Relaxed crystal structures

Cu2InGaS4 (I-42m), relaxed in r2SCAN+rVV10:
{"group": "I-42m", "cell": {"a": 5.407, "c": 10.721}, "sites": [["Cu", "4d", 0, 0.5, 0.25], ["In", "2a", 0, 0, 0], ["Ga", "2b", 0, 0, 0.5], ["S", "8i", 0.2347, 0.2347, 0.3668]]}

Cu2InAlSe4 (I-4), relaxed in r2SCAN+rVV10:
{"group": "I-4", "cell": {"a": 5.671, "c": 11.317}, "sites": [["Cu", "2a", 0, 0, 0], ["Cu", "2c", 0, 0.5, 0.25], ["In", "2b", 0, 0, 0.5], ["Al", "2d", 0, 0.5, 0.75], ["Se", "8g", 0.2336, 0.236, 0.8681]]}

AgZn2InTe4 (I-42m), relaxed in r2SCAN+rVV10:
{"group": "I-42m", "cell": {"a": 6.267, "c": 12.528}, "sites": [["Ag", "2a", 0, 0, 0], ["Zn", "4d", 0, 0.5, 0.25], ["In", "2b", 0, 0, 0.5], ["Te", "8i", 0.2471, 0.2471, 0.1334]]}

Ag2InGaS4 (I-4), relaxed in r2SCAN+rVV10:
{"group": "I-4", "cell": {"a": 5.799, "c": 10.808}, "sites": [["Ag", "2a", 0, 0, 0], ["Ag", "2c", 0, 0.5, 0.25], ["In", "2b", 0, 0, 0.5], ["Ga", "2d", 0, 0.5, 0.75], ["S", "8g", 0.2256, 0.2651, 0.6316]]}

CuZn2InS4 (I-42m), relaxed in r2SCAN+rVV10:
{"group": "I-42m", "cell": {"a": 5.43, "c": 10.913}, "sites": [["Cu", "2a", 0, 0, 0], ["Zn", "4d", 0, 0.5, 0.25], ["In", "2b", 0, 0, 0.5], ["S", "8i", 0.2357, 0.2357, 0.1286]]}

AgCd2InS4 (Cm), relaxed in r2SCAN+rVV10:
{"group": "Cm", "cell": {"a": 15.048, "b": 4.11, "c": 7.147, "beta": 116.91}, "sites": [["Ag", "2a", 0, 0, 0], ["Cd", "2a", 0.2409, 0, 0.5742], ["Cd", "2a", 0.751, 0, 0.0988], ["In", "2a", 0.4919, 0, 0.5249], ["S", "2a", 0.1867, 0, 0.1908], ["S", "2a", 0.4275, 0, 0.7802], ["S", "2a", 0.6784, 0, 0.6956], ["S", "2a", 0.9433, 0, 0.2942]]}

AgCd2InS4 (Pmn21), relaxed in r2SCAN+rVV10:
{"group": "Pmn2_1", "cell": {"a": 8.275, "b": 7.084, "c": 6.724}, "sites": [["Cd", "4b", 0.2513, 0.3315, 0], ["Ag", "2a", 0, 0.8378, 0.0012], ["In", "2a", 0, 0.1717, 0.4988], ["S", "4b", 0.2464, 0.3302, 0.3773], ["S", "2a", 0, 0.8425, 0.3792], ["S", "2a", 0, 0.1743, 0.8661]]}
